Relaxed point defects in PtB (R-3m)

Each is one defect in a periodic cell, named by the atoms that it adds and removes. Nearby atoms may have rearranged, and its site needn't be the most stable one. Unless it was free, the lattice is the bulk crystal's, which may come from another functional.

Au in place of one Pt atom (AuB36Pt35), relaxed in r2SCAN:
72
Lattice="7.6975 0.8888 5.6706 3.079 7.1106 -5.6706 0 8.8883 5.6706" pbc="T T T"
Pt 4.638 8.01 -4.036
Au 3.08 7.109 -1.781
Pt 3.085 12.446 -1.657
Pt 1.533 4.443 -1.645
Pt 6.159 7.106 -1.641
Pt 4.615 9.777 -1.644
B 3.078 3.557 -0.486
B 1.505 6.201 -0.464
B 4.651 6.201 -0.462
B 7.704 6.219 -0.486
B 3.079 8.925 -0.461
B 6.153 8.886 -0.48
B 4.62 11.559 -0.488
B 3.079 14.222 -0.495
B 1.544 4.437 0.494
B 4.614 4.437 0.496
B 3.079 7.11 0.473
B 6.161 7.117 0.5
B 9.237 7.11 0.491
B 4.627 9.777 0.497
B 7.688 9.786 0.483
B 3.08 12.429 0.478
B 6.162 12.445 0.491
B 4.624 15.108 0.491
Pt 6.156 3.555 1.65
Pt 9.22 8.899 1.638
Pt 3.081 14.199 1.636
Pt 3.077 3.549 1.657
Pt 1.542 6.222 1.653
Pt 4.613 6.222 1.655
Pt 7.695 6.22 1.651
Pt 3.08 8.884 1.654
Pt 6.164 8.892 1.661
Pt 4.622 11.556 1.651
Pt 7.701 11.557 1.655
Pt 6.163 14.22 1.654
Pt 4.609 2.663 4.02
Pt 7.692 2.666 4.019
Pt 3.078 5.336 4.023
Pt 6.148 5.334 4.017
Pt 1.54 8.002 4.021
Pt 4.616 8.004 4.024
Pt 7.697 7.996 4.027
Pt 3.081 10.669 4.016
Pt 6.167 10.663 4.023
Pt 9.243 10.667 4.027
Pt 4.624 13.333 4.026
Pt 7.702 13.333 4.021
B 6.153 1.777 5.176
B 4.614 4.443 5.184
B 7.686 4.44 5.179
B 3.077 7.113 5.186
B 6.15 7.109 5.18
B 1.537 9.78 5.173
B 4.621 9.781 5.183
B 7.701 9.776 5.187
B 6.164 12.44 5.182
B 9.24 12.45 5.182
B 3.093 10.672 6.148
B 7.698 2.668 6.159
B 6.158 5.333 6.156
B 4.619 8.001 6.161
B 7.695 8.007 6.166
B 6.157 10.667 6.16
B 9.231 10.665 6.168
B 7.698 13.331 6.161
Pt 7.697 4.447 7.318
Pt 6.159 7.111 7.318
Pt 4.618 9.776 7.325
Pt 7.691 9.781 7.327
Pt 9.236 12.443 7.322
Pt 6.158 8.888 9.691
